Relaxed structures from a DFT study of F on O's site next to a vacancy of O in GeO2 (P42/mnm)

They can include metastable forms and reference structures, such as a clean host or a free molecule. Learned potentials proposed many of the starting structures, and made any amorphous part.

A periodic cell (FGe48O94, charge +3), relaxed in HSE06:
143
Lattice="0 8.8155 8.5845 8.8155 0 -8.5845 0 8.8155 -8.5845" pbc="T T T"
O 7.531 7.422 -14.363
Ge 8.757 8.899 -14.234
O 7.999 5.248 -12.871
Ge 6.633 6.598 -12.876
O 7.924 9.676 -12.838
Ge 8.812 13.229 -11.512
Ge 8.812 4.414 -11.38
O 7.473 7.457 -11.448
Ge 4.424 8.798 -11.428
O 5.746 10.17 -11.44
O 7.458 11.886 -11.449
O 7.959 5.263 -9.99
Ge 6.609 6.612 -10.01
O 5.258 7.951 -10.002
O 3.552 9.65 -10
O 7.963 9.691 -10.005
Ge 6.6 11.031 -10.021
O 5.268 12.387 -10.003
O 7.999 14.063 -10.02
O 7.465 3.039 -8.582
O 5.753 5.752 -8.582
O 3.02 7.441 -8.561
O 7.458 7.47 -8.581
Ge 4.413 8.821 -8.576
Ge 8.801 8.819 -8.577
O 1.339 10.136 -8.574
O 5.774 10.184 -8.584
O 3.05 11.859 -8.58
O 7.471 11.943 -8.575
Ge 4.399 13.204 -8.575
O 5.854 14.554 -8.531
O 7.531 16.237 -8.528
O 7.973 0.812 -7.153
Ge 6.589 2.226 -7.154
O 5.253 3.541 -7.153
O 3.576 5.208 -7.153
O 7.961 5.255 -7.154
Ge 2.314 6.476 -7.154
Ge 6.615 6.608 -7.154
F 0.879 7.956 -7.154
O 5.25 7.958 -7.154
O 3.549 9.664 -7.153
O 7.963 9.696 -7.154
Ge 2.201 11.017 -7.153
Ge 6.617 11.023 -7.153
O 5.262 12.36 -7.153
Ge 6.444 15.619 -7.154
O 1.278 5.765 -5.755
O 5.854 14.554 -5.776
O 5.755 1.345 -5.722
O 7.465 3.039 -5.725
O 3.026 3.077 -5.729
Ge 4.431 4.395 -5.703
O 5.753 5.752 -5.725
O 3.02 7.441 -5.746
O 7.458 7.47 -5.726
Ge 4.413 8.821 -5.731
Ge 8.801 8.819 -5.73
O 1.339 10.136 -5.733
O 5.774 10.184 -5.723
O 3.05 11.859 -5.727
O 7.471 11.943 -5.732
Ge 4.4 13.204 -5.732
O 3.558 0.854 -4.275
Ge 2.236 2.176 -4.271
Ge 6.588 2.222 -4.285
O 5.248 3.552 -4.281
O 3.534 5.26 -4.297
O 7.959 5.263 -4.317
Ge 2.189 6.626 -4.285
Ge 6.609 6.612 -4.297
O 0.827 7.969 -4.305
O 5.258 7.951 -4.305
O 3.552 9.65 -4.307
O 7.963 9.691 -4.302
Ge 2.213 11.007 -4.296
Ge 6.6 11.031 -4.286
O 0.856 12.359 -4.316
O 5.268 12.387 -4.304
O 3.574 14.095 -4.313
O 5.278 16.769 -4.309
O 0.901 3.52 -4.199
O 1.347 5.765 -2.852
O 5.769 5.753 -2.854
O 3.054 7.47 -2.862
O 7.473 7.457 -2.859
Ge 4.424 8.798 -2.879
O 1.36 10.149 -2.872
O 5.746 10.17 -2.867
O 3.074 11.863 -2.878
O 7.458 11.886 -2.858
Ge 4.396 13.237 -2.874
O 1.347 14.581 -2.87
O 5.769 14.568 -2.869
O 3.054 16.286 -2.861
O 3.074 3.047 -2.845
Ge 4.396 4.421 -2.848
Ge 0.002 8.815 -2.833
O 7.924 9.676 -1.469
Ge 2.236 10.991 -1.452
O 0.901 12.336 -1.524
Ge 2.213 2.192 -1.427
O 0.856 3.544 -1.406
O 3.574 5.28 -1.41
Ge 2.207 6.618 -1.422
Ge 6.633 6.598 -1.431
O 0.857 7.975 -1.416
O 5.278 7.954 -1.414
O 3.558 9.669 -1.448
Ge 6.588 11.037 -1.437
O 5.248 12.368 -1.441
O 3.534 14.075 -1.425
Ge 2.189 15.442 -1.438
O 0.827 16.784 -1.418
Ge 0.105 13.106 -0.158
Ge 8.757 8.899 -0.073
Ge 0.006 4.406 0.017
O 1.359 5.762 0.007
O 3.061 7.483 0.003
Ge 4.379 8.844 -0.032
O 1.332 10.213 0.008
O 5.755 10.16 0
O 3.025 11.893 0.006
Ge 4.431 13.211 -0.019
O 1.278 14.58 0.033
O 0.854 3.541 1.431
O 3.583 5.278 1.431
Ge 2.198 6.623 1.431
O 0.854 7.984 1.431
O 5.205 8.034 1.431
O 3.554 9.679 1.431
Ge 2.256 10.968 1.431
O 0.715 12.515 1.431
Ge 0.006 4.406 2.845
O 1.359 5.762 2.855
O 3.061 7.483 2.859
Ge 4.379 8.844 2.894
O 1.332 10.213 2.854
Ge 0.105 13.106 3.02
Ge 2.207 6.618 4.284
O 0.857 7.975 4.278
Ge 0.002 8.815 5.695
O 1.36 10.149 5.734

A periodic cell (FGe48O94, charge +1), relaxed in HSE06:
143
Lattice="0 8.8155 8.5845 8.8155 0 -8.5845 0 8.8155 -8.5845" pbc="T T T"
Ge 8.71 8.921 -14.35
O 7.458 7.478 -14.336
O 7.969 5.269 -12.884
Ge 6.615 6.61 -12.876
O 5.265 7.965 -12.88
O 7.937 9.694 -12.867
O 7.47 7.463 -11.452
Ge 8.813 4.409 -11.446
Ge 4.406 8.818 -11.445
O 5.751 10.171 -11.447
O 7.459 11.88 -11.447
Ge 8.813 13.224 -11.445
O 7.952 5.246 -10.007
Ge 6.611 6.613 -10.016
O 5.265 7.964 -10.019
O 3.546 9.662 -10.008
O 7.963 9.668 -10.023
Ge 6.614 11.017 -10.014
O 5.259 12.371 -10.014
O 7.968 14.085 -10.008
O 5.751 5.754 -8.587
O 3.077 7.442 -8.575
O 7.466 7.459 -8.586
Ge 4.414 8.815 -8.584
Ge 8.813 8.818 -8.587
O 1.338 10.173 -8.556
O 5.758 10.166 -8.585
O 7.465 11.872 -8.585
O 7.458 16.293 -8.556
Ge 8.71 0.106 -8.541
O 7.492 3.006 -8.544
Ge 6.468 2.347 -7.153
O 5.219 3.596 -7.153
O 3.588 5.227 -7.153
O 7.951 5.249 -7.153
Ge 2.323 6.492 -7.153
Ge 6.612 6.613 -7.153
F 1.001 7.815 -7.153
O 5.265 7.959 -7.153
O 3.554 9.665 -7.153
O 7.962 9.669 -7.153
Ge 2.224 11.035 -7.154
Ge 6.612 11.019 -7.153
O 5.259 12.372 -7.153
O 7.966 14.077 -7.153
Ge 6.596 15.407 -7.153
O 5.81 1.323 -5.763
O 7.492 3.006 -5.763
O 1.338 10.172 -5.751
O 3.061 3.064 -5.72
Ge 4.393 4.422 -5.68
O 1.373 5.738 -5.731
O 5.752 5.754 -5.72
O 3.077 7.442 -5.731
O 7.466 7.459 -5.721
Ge 4.414 8.815 -5.723
Ge 8.813 8.818 -5.72
O 5.758 10.166 -5.722
O 3.059 11.872 -5.719
O 7.465 11.873 -5.722
Ge 4.407 13.224 -5.723
O 5.759 14.572 -5.719
O 0.821 7.995 -4.355
O 3.569 0.863 -4.3
Ge 2.202 2.205 -4.291
Ge 6.607 2.208 -4.285
O 5.268 3.547 -4.298
O 7.952 5.246 -4.3
O 3.549 5.266 -4.275
Ge 2.172 6.643 -4.302
Ge 6.611 6.613 -4.291
O 5.265 7.965 -4.288
O 3.546 9.662 -4.299
O 7.963 9.668 -4.284
Ge 2.205 11.016 -4.291
Ge 6.614 11.017 -4.293
O 0.85 12.365 -4.295
O 5.259 12.371 -4.293
O 3.549 14.082 -4.294
O 3.059 3.055 -2.86
O 1.336 5.774 -2.869
O 5.761 5.756 -2.86
O 3.041 7.48 -2.869
O 7.47 7.463 -2.855
Ge 0.008 8.808 -2.871
Ge 4.406 8.818 -2.862
O 1.352 10.161 -2.867
O 5.75 10.172 -2.86
O 3.059 11.87 -2.862
O 7.459 11.88 -2.86
Ge 4.404 13.227 -2.873
O 1.335 14.59 -2.853
O 5.761 14.572 -2.862
O 3.041 16.295 -2.853
Ge 4.404 4.411 -2.849
Ge 2.205 2.201 -1.431
O 0.85 3.55 -1.427
O 3.549 5.267 -1.429
Ge 2.2 6.615 -1.438
Ge 6.615 6.61 -1.431
O 0.853 7.963 -1.436
O 5.265 7.965 -1.427
O 3.569 9.679 -1.422
O 7.937 9.694 -1.44
Ge 2.202 11.02 -1.432
Ge 6.607 11.024 -1.437
O 0.851 12.366 -1.434
O 5.268 12.363 -1.424
O 3.549 14.082 -1.447
Ge 2.172 15.459 -1.42
O 0.821 16.81 -1.367
O 3.059 3.056 -0.004
Ge 0.018 4.419 0.004
Ge 4.407 4.409 0.001
O 1.348 5.765 -0.002
O 5.759 5.756 -0.004
O 3.05 7.467 -0.002
Ge 4.396 8.797 0.004
O 5.809 10.139 0.04
O 1.356 10.165 -0.001
O 3.061 11.879 -0.002
Ge 0 13.217 0.001
Ge 4.393 13.238 -0.042
O 1.373 14.554 0.009
O 0.871 3.571 1.431
O 3.552 5.264 1.431
Ge 2.2 6.616 1.431
O 5.245 7.945 1.431
O 0.852 7.964 1.431
O 3.567 9.68 1.431
Ge 2.202 11.019 1.431
O 0.856 12.366 1.431
Ge 0.018 4.419 2.858
O 1.348 5.765 2.865
O 3.05 7.467 2.865
Ge 4.396 8.797 2.858
O 1.356 10.165 2.863
Ge 0 13.217 2.861
Ge 2.2 6.615 4.3
O 0.853 7.963 4.298
O 0.851 12.366 4.297
Ge 0.008 8.808 5.734
O 1.352 10.16 5.73

A periodic cell (FGe48O94, net moment 1 μB), relaxed in HSE06:
143
Lattice="0 8.8155 8.5845 8.8155 0 -8.5845 0 8.8155 -8.5845" pbc="T T T"
O 7.451 7.467 -14.305
Ge 8.807 8.824 -14.3
O 7.961 5.268 -12.879
Ge 6.612 6.612 -12.878
O 7.962 9.669 -12.87
Ge 8.812 4.414 -11.447
O 7.456 7.467 -11.444
Ge 4.415 8.835 -11.444
O 5.767 10.161 -11.449
O 7.47 11.864 -11.449
Ge 8.796 13.216 -11.444
O 7.954 5.267 -10.015
Ge 6.611 6.612 -10.015
O 5.245 7.949 -10.015
O 3.575 9.688 -10.015
O 7.962 9.669 -10.015
Ge 6.611 11.02 -10.015
O 5.27 12.361 -10.015
O 7.943 14.055 -10.015
O 7.443 3.081 -8.586
Ge 8.812 4.414 -8.584
O 5.753 5.752 -8.583
O 3.005 7.494 -8.617
O 7.456 7.467 -8.587
Ge 4.415 8.835 -8.587
O 5.767 10.161 -8.582
O 7.47 11.864 -8.582
Ge 4.409 13.222 -8.585
Ge 8.796 13.216 -8.587
Ge 4.426 4.389 -8.546
O 8.002 0.813 -7.19
Ge 6.662 2.153 -7.164
O 3.548 5.267 -7.163
O 7.961 5.268 -7.151
Ge 6.612 6.612 -7.152
O 5.244 7.949 -7.165
O 3.559 9.67 -7.151
O 7.962 9.669 -7.16
Ge 2.208 11.036 -7.156
O 7.961 14.072 -7.151
Ge 6.595 15.423 -7.156
O 5.269 3.546 -7.139
Ge 2.21 6.606 -7.134
O 0.895 7.92 -7.054
Ge 6.613 11.018 -7.146
O 5.271 12.36 -7.148
O 5.776 1.332 -5.73
O 7.483 3.039 -5.73
O 3.059 3.064 -5.724
Ge 4.414 4.402 -5.714
O 1.365 5.737 -5.714
O 5.751 5.757 -5.724
O 3.079 7.451 -5.714
O 7.451 7.467 -5.725
Ge 4.408 8.813 -5.722
Ge 8.807 8.824 -5.73
O 5.776 10.148 -5.716
O 1.349 10.18 -5.721
O 3.059 11.88 -5.722
O 7.483 11.855 -5.716
Ge 4.414 13.217 -5.731
O 5.751 14.572 -5.722
O 3.559 0.854 -4.295
Ge 2.208 2.22 -4.29
Ge 6.613 2.203 -4.3
O 5.271 3.545 -4.298
O 0.849 3.561 -4.29
O 3.556 5.259 -4.297
O 7.961 5.257 -4.295
Ge 2.205 6.61 -4.287
Ge 6.595 6.608 -4.29
O 0.853 7.963 -4.282
O 5.255 7.966 -4.29
O 8.002 9.629 -4.256
O 3.548 9.67 -4.295
Ge 2.203 11.018 -4.294
Ge 6.662 10.969 -4.282
O 0.866 12.387 -4.281
O 5.269 12.362 -4.307
O 3.548 14.083 -4.282
O 5.244 16.765 -4.281
O 3.082 3.083 -2.864
Ge 4.409 4.406 -2.86
O 5.732 5.734 -2.864
O 1.348 5.761 -2.861
O 7.417 7.422 -2.857
O 3.055 7.467 -2.861
Ge 0.003 8.813 -2.858
Ge 4.402 8.818 -2.862
O 1.349 10.175 -2.859
O 5.735 10.188 -2.859
O 3.064 11.878 -2.863
O 7.443 11.897 -2.859
Ge 4.426 13.205 -2.9
O 5.753 14.567 -2.863
O 1.322 14.626 -2.829
O 3.005 16.309 -2.829
Ge 2.223 2.237 -1.431
O 0.852 3.571 -1.431
O 3.551 5.264 -1.431
Ge 2.209 6.607 -1.431
Ge 6.578 6.592 -1.431
O 0.854 7.961 -1.431
O 5.245 7.963 -1.431
O 3.549 9.677 -1.431
F 7.801 9.831 -1.43
Ge 2.204 11.02 -1.431
Ge 6.514 11.117 -1.431
O 0.867 12.386 -1.431
O 5.235 12.396 -1.431
O 3.591 14.04 -1.431
Ge 2.332 15.299 -1.431
O 1.393 1.399 -0.004
O 3.082 3.083 0.003
O 5.732 5.734 0.003
O 1.348 5.761 -0.001
O 7.417 7.422 -0.004
O 3.055 7.467 -0.001
Ge 0.003 8.813 -0.003
Ge 4.402 8.818 0.001
O 1.349 10.175 -0.002
O 5.735 10.188 -0.002
O 3.064 11.878 0.002
O 1.322 14.626 -0.032
Ge 0.159 17.472 -0.019
O 0.849 3.561 1.428
O 3.557 5.259 1.435
Ge 2.205 6.61 1.426
O 0.853 7.963 1.421
O 5.255 7.966 1.428
O 3.548 9.67 1.434
Ge 2.203 11.018 1.432
O 0.866 12.387 1.42
Ge 0.002 4.407 2.86
O 1.365 5.737 2.853
O 3.079 7.451 2.853
Ge 4.408 8.813 2.86
O 1.349 10.18 2.859
Ge 0.002 13.223 2.863
O 0.895 7.92 4.193
Ge 2.209 6.606 4.272
Ge 0.159 8.656 5.742
O 1.393 10.214 5.727

A periodic cell (FGe48O94, charge +3), relaxed in DD-r2SCAN (24.9% exact exchange):
143
Lattice="0 8.7384 8.5328 8.7384 0 -8.5328 0 8.7384 -8.5328" pbc="T T T"
O 7.468 7.355 -14.277
Ge 8.679 8.818 -14.147
O 7.925 5.202 -12.792
Ge 6.574 6.537 -12.796
O 7.851 9.591 -12.761
O 7.409 7.394 -11.377
Ge 4.385 8.72 -11.36
O 5.692 10.077 -11.37
O 7.395 11.783 -11.379
Ge 8.734 13.112 -11.441
Ge 8.734 4.374 -11.31
Ge 6.541 10.933 -9.96
O 7.925 13.941 -9.959
O 7.885 5.218 -9.928
Ge 6.55 6.553 -9.947
O 5.213 7.878 -9.941
O 3.518 9.567 -9.939
O 7.889 9.609 -9.944
O 5.224 12.275 -9.942
O 7.402 3.014 -8.529
O 5.699 5.699 -8.529
O 2.993 7.379 -8.509
O 7.394 7.407 -8.528
Ge 4.373 8.742 -8.524
Ge 8.724 8.742 -8.524
O 1.325 10.042 -8.52
O 5.719 10.09 -8.532
O 3.025 11.758 -8.528
O 7.407 11.842 -8.52
Ge 4.361 13.089 -8.523
O 5.799 14.421 -8.479
O 7.468 16.093 -8.474
O 7.899 0.805 -7.109
Ge 6.533 2.203 -7.109
O 5.208 3.507 -7.109
O 3.539 5.165 -7.109
O 7.887 5.211 -7.109
Ge 2.288 6.426 -7.109
Ge 6.555 6.549 -7.109
F 0.875 7.883 -7.109
O 5.204 7.884 -7.109
O 3.515 9.581 -7.109
O 7.89 9.614 -7.109
Ge 2.182 10.92 -7.109
Ge 6.556 10.925 -7.109
O 5.216 12.247 -7.109
Ge 6.388 15.477 -7.109
O 5.701 1.33 -5.687
O 7.402 3.014 -5.69
O 3 3.052 -5.692
Ge 4.389 4.355 -5.67
O 1.26 5.712 -5.723
O 5.699 5.699 -5.689
O 2.993 7.379 -5.71
O 7.394 7.407 -5.691
Ge 4.373 8.742 -5.694
Ge 8.724 8.742 -5.694
O 1.325 10.042 -5.699
O 5.719 10.09 -5.687
O 3.025 11.758 -5.691
O 7.407 11.842 -5.699
Ge 4.361 13.089 -5.696
O 5.799 14.421 -5.74
Ge 6.529 2.201 -4.258
O 5.203 3.518 -4.255
O 3.498 5.216 -4.271
O 7.885 5.219 -4.29
Ge 2.169 6.568 -4.256
Ge 6.55 6.553 -4.272
O 0.821 7.894 -4.278
O 5.213 7.878 -4.278
O 3.518 9.567 -4.28
O 7.889 9.609 -4.275
Ge 2.192 10.91 -4.269
Ge 6.541 10.933 -4.258
O 0.85 12.247 -4.289
O 5.224 12.275 -4.276
O 3.54 13.974 -4.286
O 5.235 16.618 -4.284
O 3.524 0.847 -4.248
Ge 2.215 2.155 -4.243
O 0.895 3.487 -4.172
Ge 4.385 8.72 -2.859
O 1.344 10.057 -2.855
O 3.049 11.761 -2.86
Ge 4.357 13.12 -2.855
O 1.331 14.449 -2.852
O 3.049 3.022 -2.826
Ge 4.357 4.382 -2.831
O 1.331 5.711 -2.834
O 5.715 5.699 -2.837
O 3.029 7.407 -2.843
O 7.409 7.394 -2.842
Ge 0 8.736 -2.814
O 5.692 10.077 -2.848
O 7.395 11.783 -2.84
O 5.715 14.437 -2.849
O 3.029 16.145 -2.843
O 7.851 9.591 -1.457
O 0.895 12.225 -1.514
Ge 2.192 2.172 -1.416
O 0.85 3.509 -1.397
O 3.54 5.236 -1.4
Ge 6.574 6.537 -1.423
Ge 2.186 6.559 -1.411
O 0.85 7.901 -1.407
O 5.234 7.879 -1.402
O 3.524 9.586 -1.438
Ge 2.215 10.894 -1.443
Ge 6.529 10.939 -1.428
O 5.203 12.257 -1.431
O 3.498 13.955 -1.415
Ge 2.169 15.306 -1.43
O 0.821 16.632 -1.408
Ge 0.105 12.989 -0.155
Ge 8.679 8.818 -0.071
Ge 0.005 4.366 0.018
O 1.343 5.707 0.008
O 3.034 7.419 0.005
Ge 4.337 8.767 -0.028
O 1.316 10.119 0.007
O 5.701 10.068 0.001
O 3 11.79 0.006
Ge 4.389 13.094 -0.016
O 1.26 14.451 0.037
O 0.848 3.505 1.423
O 3.548 5.234 1.423
Ge 2.177 6.564 1.423
O 0.848 7.911 1.423
O 5.16 7.961 1.423
O 3.515 9.6 1.423
Ge 2.224 10.882 1.423
O 0.723 12.391 1.423
Ge 0.005 4.366 2.829
O 1.343 5.707 2.839
O 3.034 7.419 2.842
O 1.316 10.119 2.84
Ge 4.337 8.767 2.875
Ge 0.105 12.989 3.001
Ge 2.186 6.559 4.258
O 0.85 7.901 4.253
Ge 0 8.736 5.661
O 1.344 10.057 5.702

A periodic cell (FGe48O94, charge +1), relaxed in DD-r2SCAN (24.9% exact exchange):
143
Lattice="0 8.7384 8.5328 8.7384 0 -8.5328 0 8.7384 -8.5328" pbc="T T T"
Ge 8.63 8.846 -14.271
O 7.4 7.412 -14.249
O 7.897 5.224 -12.805
Ge 6.559 6.551 -12.798
O 5.224 7.892 -12.802
O 7.866 9.61 -12.792
O 7.409 7.399 -11.382
Ge 4.369 8.739 -11.375
O 5.699 10.078 -11.377
O 7.398 11.778 -11.377
Ge 6.554 6.554 -9.955
O 5.222 7.89 -9.957
O 7.892 9.584 -9.963
Ge 6.557 10.919 -9.953
O 5.217 12.259 -9.953
O 7.881 5.201 -9.945
O 3.514 9.579 -9.946
O 7.897 13.962 -9.946
Ge 8.629 0.109 -8.48
O 7.429 2.982 -8.492
O 5.7 5.701 -8.534
O 3.051 7.381 -8.521
O 7.404 7.396 -8.533
Ge 4.377 8.737 -8.531
Ge 8.737 8.739 -8.535
O 1.326 10.077 -8.503
O 5.707 10.073 -8.532
O 3.035 11.769 -8.536
O 7.403 11.77 -8.532
Ge 4.369 13.107 -8.531
O 5.707 14.441 -8.536
O 7.4 16.15 -8.503
Ge 6.418 2.319 -7.109
O 5.178 3.56 -7.109
O 3.555 5.183 -7.109
O 7.88 5.204 -7.109
Ge 2.3 6.438 -7.109
Ge 6.555 6.554 -7.109
F 0.99 7.748 -7.109
O 5.223 7.886 -7.109
O 3.522 9.583 -7.109
O 7.891 9.586 -7.109
Ge 2.205 10.937 -7.109
Ge 6.555 10.921 -7.109
O 5.217 12.26 -7.109
O 7.894 13.954 -7.109
Ge 6.54 15.271 -7.109
O 5.756 1.309 -5.726
O 3.037 3.038 -5.685
O 7.429 2.982 -5.726
O 1.357 5.687 -5.698
O 5.7 5.701 -5.685
O 3.051 7.381 -5.698
O 7.404 7.396 -5.685
Ge 4.377 8.737 -5.688
Ge 8.737 8.739 -5.684
O 1.326 10.076 -5.716
O 5.707 10.073 -5.687
O 3.035 11.769 -5.683
O 7.403 11.77 -5.687
Ge 4.369 13.107 -5.687
O 5.707 14.441 -5.683
Ge 4.356 4.382 -5.647
O 3.537 0.857 -4.273
Ge 2.184 2.184 -4.264
Ge 6.549 2.189 -4.257
O 0.847 3.516 -4.261
O 5.225 3.513 -4.272
O 7.881 5.201 -4.273
Ge 2.153 6.584 -4.276
Ge 6.554 6.554 -4.264
O 0.817 7.921 -4.331
O 5.222 7.891 -4.261
O 3.514 9.579 -4.272
O 7.892 9.584 -4.255
Ge 2.187 10.918 -4.265
Ge 6.557 10.919 -4.266
O 0.846 12.253 -4.269
O 5.217 12.259 -4.266
O 3.516 13.961 -4.267
Ge 2.181 15.295 -4.258
O 3.515 5.223 -4.25
O 1.322 5.72 -2.851
O 3.018 7.416 -2.851
Ge 0.009 8.729 -2.856
Ge 4.366 13.111 -2.855
O 3.036 3.029 -2.842
Ge -0.001 4.369 -2.844
Ge 4.366 4.372 -2.831
O 5.708 5.702 -2.842
O 7.409 7.399 -2.836
Ge 4.369 8.739 -2.844
O 1.339 10.068 -2.85
O 5.699 10.079 -2.842
O 3.036 11.768 -2.844
O 7.398 11.778 -2.842
Ge -0.001 13.108 -2.842
O 5.708 14.44 -2.844
O 1.322 14.458 -2.835
O 3.018 16.154 -2.835
Ge 2.187 2.179 -1.421
O 0.846 3.514 -1.417
O 3.516 5.222 -1.419
Ge 2.181 6.557 -1.428
Ge 6.559 6.551 -1.421
O 0.849 7.889 -1.427
O 5.224 7.892 -1.417
O 3.537 9.595 -1.413
O 7.866 9.61 -1.427
Ge 2.184 10.922 -1.422
Ge 6.549 10.927 -1.429
O 0.848 12.255 -1.425
O 5.225 12.252 -1.414
O 3.515 13.962 -1.436
Ge 2.153 15.323 -1.41
O 0.817 16.66 -1.355
Ge 0.018 4.378 0.005
O 1.335 5.711 -0.001
O 3.027 7.403 -0.001
Ge 4.36 8.72 0.005
O 5.755 10.047 0.04
O 1.342 10.072 -0.001
O 3.037 11.776 -0.001
Ge 0.001 13.1 0.002
Ge 4.356 13.121 -0.039
O 1.357 14.425 0.012
O 0.866 3.534 1.423
O 3.519 5.219 1.423
Ge 2.181 6.557 1.423
O 0.848 7.89 1.423
O 5.204 7.872 1.423
O 3.534 9.596 1.423
Ge 2.184 10.921 1.423
O 0.852 12.254 1.423
Ge 0.018 4.378 2.842
O 1.334 5.711 2.848
O 3.027 7.403 2.848
Ge 4.36 8.72 2.842
O 1.342 10.072 2.847
Ge 0.001 13.1 2.845
O 0.849 7.889 4.274
Ge 0.009 8.729 5.703
O 1.339 10.068 5.696

A periodic cell (FGe48O94, net moment 1 μB), relaxed in DD-r2SCAN (24.9% exact exchange):
143
Lattice="0 8.7384 8.5328 8.7384 0 -8.5328 0 8.7384 -8.5328" pbc="T T T"
O 7.385 7.407 -14.218
Ge 8.727 8.75 -14.215
O 7.886 5.226 -12.801
Ge 6.552 6.557 -12.8
O 7.887 9.59 -12.793
Ge 8.734 4.377 -11.377
O 7.392 7.407 -11.374
Ge 4.372 8.759 -11.374
O 5.71 10.073 -11.379
O 7.404 11.766 -11.379
Ge 8.718 13.104 -11.374
O 7.88 5.226 -9.954
Ge 6.55 6.557 -9.954
O 5.199 7.88 -9.954
O 3.535 9.606 -9.954
O 7.888 9.589 -9.954
Ge 6.551 10.926 -9.954
O 5.223 12.254 -9.954
O 7.87 13.941 -9.954
O 2.983 7.43 -8.561
O 7.381 3.055 -8.536
Ge 4.384 4.354 -8.497
Ge 8.734 4.377 -8.532
O 5.698 5.702 -8.531
O 7.392 7.407 -8.534
Ge 4.372 8.759 -8.534
O 5.71 10.073 -8.53
O 7.404 11.766 -8.53
Ge 8.718 13.104 -8.534
O 7.929 0.809 -7.15
Ge 6.601 2.137 -7.121
O 5.225 3.513 -7.098
O 3.514 5.224 -7.119
O 7.886 5.226 -7.108
Ge 2.19 6.548 -7.088
Ge 6.552 6.557 -7.109
O 5.198 7.881 -7.121
O 3.521 9.59 -7.107
O 7.887 9.59 -7.116
Ge 2.184 10.941 -7.112
Ge 6.553 10.924 -7.103
O 5.225 12.252 -7.105
O 7.887 13.956 -7.107
Ge 6.536 15.292 -7.112
O 0.888 7.85 -7.007
O 5.721 1.32 -5.695
O 3.032 3.042 -5.689
O 7.418 3.017 -5.695
Ge 4.374 4.364 -5.68
Ge 8.737 4.371 -5.689
O 1.348 5.686 -5.678
O 5.696 5.706 -5.689
O 3.053 7.39 -5.678
O 7.385 7.407 -5.691
Ge 4.367 8.739 -5.686
Ge 8.727 8.75 -5.694
O 1.331 10.091 -5.685
O 5.721 10.059 -5.681
O 3.032 11.78 -5.686
O 7.418 11.756 -5.681
Ge 4.374 13.102 -5.696
Ge 8.737 13.11 -5.686
O 5.696 14.444 -5.686
O 3.521 0.851 -4.269
Ge 2.184 2.203 -4.264
Ge 6.553 2.185 -4.273
O 0.842 3.53 -4.264
O 5.225 3.513 -4.271
O 3.521 5.217 -4.27
O 7.887 5.217 -4.269
Ge 2.183 6.555 -4.26
Ge 6.535 6.554 -4.264
O 0.845 7.893 -4.257
O 5.208 7.896 -4.264
O 3.512 9.591 -4.268
Ge 2.181 10.925 -4.267
Ge 6.601 10.876 -4.255
O 0.858 12.279 -4.255
O 5.225 12.252 -4.278
O 3.514 13.963 -4.257
O 5.198 16.619 -4.255
O 7.929 9.548 -4.226
Ge 4.384 13.093 -2.879
O 3.053 3.059 -2.846
Ge 4.368 4.37 -2.843
O 1.331 5.71 -2.843
O 5.68 5.685 -2.846
O 3.028 7.407 -2.843
O 7.35 7.369 -2.841
Ge 0 8.738 -2.841
Ge 4.361 8.743 -2.844
O 1.331 10.085 -2.842
O 5.683 10.095 -2.839
O 3.036 11.778 -2.845
O 7.381 11.794 -2.839
O 5.698 14.44 -2.845
O 1.308 14.494 -2.814
O 2.983 16.169 -2.814
Ge 2.197 2.217 -1.422
O 0.846 3.541 -1.422
O 3.515 5.223 -1.421
Ge 6.521 6.541 -1.422
Ge 2.186 6.552 -1.421
O 0.847 7.892 -1.422
O 5.198 7.892 -1.422
O 3.513 9.597 -1.422
F 7.737 9.74 -1.421
Ge 2.181 10.927 -1.421
Ge 6.459 11.017 -1.421
O 0.858 12.277 -1.422
O 5.19 12.286 -1.421
O 3.551 13.926 -1.421
Ge 2.298 15.179 -1.421
O 1.369 1.388 -0.002
O 3.053 3.059 0.003
Ge 4.368 4.37 0
O 1.331 5.71 0
O 5.68 5.685 0.003
O 3.028 7.407 0
O 7.35 7.369 -0.002
Ge 0 8.738 -0.002
Ge 4.361 8.743 0.001
O 1.331 10.085 -0.001
O 5.683 10.095 -0.003
O 3.036 11.778 0.002
O 1.308 14.494 -0.028
Ge 0.165 17.312 -0.019
O 0.842 3.53 1.421
O 3.521 5.217 1.427
Ge 2.183 6.555 1.418
O 0.845 7.893 1.414
O 5.208 7.896 1.421
O 3.512 9.591 1.425
Ge 2.181 10.925 1.424
O 0.858 12.278 1.412
O 1.348 5.686 2.836
O 3.053 7.39 2.836
Ge 4.367 8.739 2.843
O 1.331 10.091 2.842
Ge 2.19 6.548 4.246
O 0.888 7.85 4.164
Ge 0.164 8.574 5.709
O 1.369 10.126 5.692
